Relaxed structures: F-43m GaAs(110) on P-4m2 AlInP2(100) [zincblende (110)]

1 cell of GaAs(110) on 1 of AlInP2(100), with [1-10] along [010]; the film is strained by +0.7% and +0.1% in the plane and −0.1% along its normal. The learned potential PET-MAD placed the film on the substrate, for up to three pairs of terminations. DFT then relaxed up to 6 Å on each side of the interface, with the rest of the substrate held and the rest of the film rigid, and the same atoms of each slab alone.

The interface (5 Al, 12 As, 12 Ga, 5 In and 10 P atoms), relaxed in r2SCAN+rVV10:
44
Lattice="3.9996 0 0 0 5.688 0 0 0 56" pbc="T T F"
P 1.995 3.938 6.891
In 3.994 5.266 7.474
P 0 1.528 9.029
Al 2.001 2.82 8.98
P 2.001 4.105 11.022
In 0.002 5.67 11.07
P 0 1.55 13.038
Al 2 2.844 13.038
In 0 0 15.037
P 2 4.138 15.037
P 0 1.55 17.037
Al 2 2.844 17.037
In 0 0 19.037
P 2 4.138 19.037
Al 1.999 2.839 21.025
P 0 1.541 21.051
P 1.999 4.144 23.008
In 3.999 0.008 23.073
Al 2 2.862 25
P 0.001 1.548 25.1
As 2.002 4.383 26.944
Ga 0.002 0.122 26.982
As 0.003 1.549 28.969
Ga 2.003 2.972 28.953
As 2.003 4.394 30.949
Ga 0.003 0.125 30.957
As 0.003 1.55 32.946
Ga 2.003 2.973 32.946
Ga 0.003 0.129 34.941
As 2.003 4.394 34.941
As 0.003 1.55 36.935
Ga 2.003 2.973 36.935
Ga 0.003 0.129 38.93
As 2.003 4.394 38.93
As 0.003 1.55 40.924
Ga 2.003 2.973 40.924
Ga 0.003 0.129 42.919
As 2.003 4.394 42.919
As 0.005 1.525 44.928
Ga 2.005 2.955 44.897
As 2.007 4.406 46.889
Ga 0.009 0.14 46.99
Ga 2 2.568 48.462
As 0.002 1.376 49.133

The strained slab of F-43m GaAs(110) alone (12 As and 12 Ga atoms), relaxed in r2SCAN+rVV10:
24
Lattice="3.9996 0 0 0 5.688 0 0 0 35.84" pbc="T T F"
As 1.995 4.22 6.722
Ga 3.995 5.415 7.388
Ga 2.003 2.989 8.865
As 0.002 1.565 8.959
As 2.004 4.378 10.923
Ga 0.005 0.12 10.953
As 0.005 1.555 12.931
Ga 2.005 2.977 12.931
Ga 0.005 0.133 14.926
As 2.005 4.399 14.926
As 0.005 1.555 16.92
Ga 2.005 2.977 16.92
Ga 0.005 0.133 18.915
As 2.005 4.399 18.915
As 0.005 1.555 20.909
Ga 2.005 2.977 20.909
Ga 0.005 0.133 22.904
As 2.005 4.399 22.904
As 0.007 1.53 24.913
Ga 2.007 2.96 24.882
As 2.009 4.41 26.874
Ga 0.011 0.145 26.975
Ga 2.002 2.572 28.447
As 0.004 1.38 29.118

The interface (5 Al, 12 As, 12 Ga, 5 In and 10 P atoms), relaxed in r2SCAN+rVV10:
44
Lattice="3.9996 0 0 0 5.688 0 0 0 56" pbc="T T F"
P 3.997 1.447 6.787
Al 1.998 2.474 7.461
In 0.002 0.021 8.912
P 2 4.163 9.08
P 0.001 1.526 10.999
Al 2.001 2.829 11.056
In 0 0 13.028
P 2 4.138 13.028
P 0 1.55 15.028
Al 2 2.844 15.028
In 0 0 17.028
P 2 4.138 17.028
P 0 1.55 19.028
Al 2 2.844 19.028
In 3.996 0.003 21.03
P 1.996 4.143 21.024
P 3.991 1.549 23.035
Al 1.992 2.842 23.018
In 3.989 0.006 25.042
P 1.989 4.156 24.998
Ga 1.986 2.95 27.034
As 3.986 1.551 27.14
As 1.985 4.389 29.033
Ga 3.985 0.114 29.098
Ga 1.984 2.967 31.037
As 3.984 1.55 31.067
Ga 3.984 0.119 33.042
As 1.984 4.385 33.042
As 3.984 1.541 35.037
Ga 1.984 2.963 35.037
Ga 3.984 0.119 37.031
As 1.984 4.385 37.031
As 3.984 1.541 39.026
Ga 1.984 2.963 39.026
Ga 3.984 0.119 41.02
As 1.984 4.385 41.02
As 3.984 1.541 43.015
Ga 1.984 2.963 43.015
Ga 3.986 0.102 44.993
As 1.986 4.36 45.024
As 3.989 1.553 46.985
Ga 1.99 2.975 47.086
Ga 3.982 5.402 48.558
As 1.983 4.21 49.229
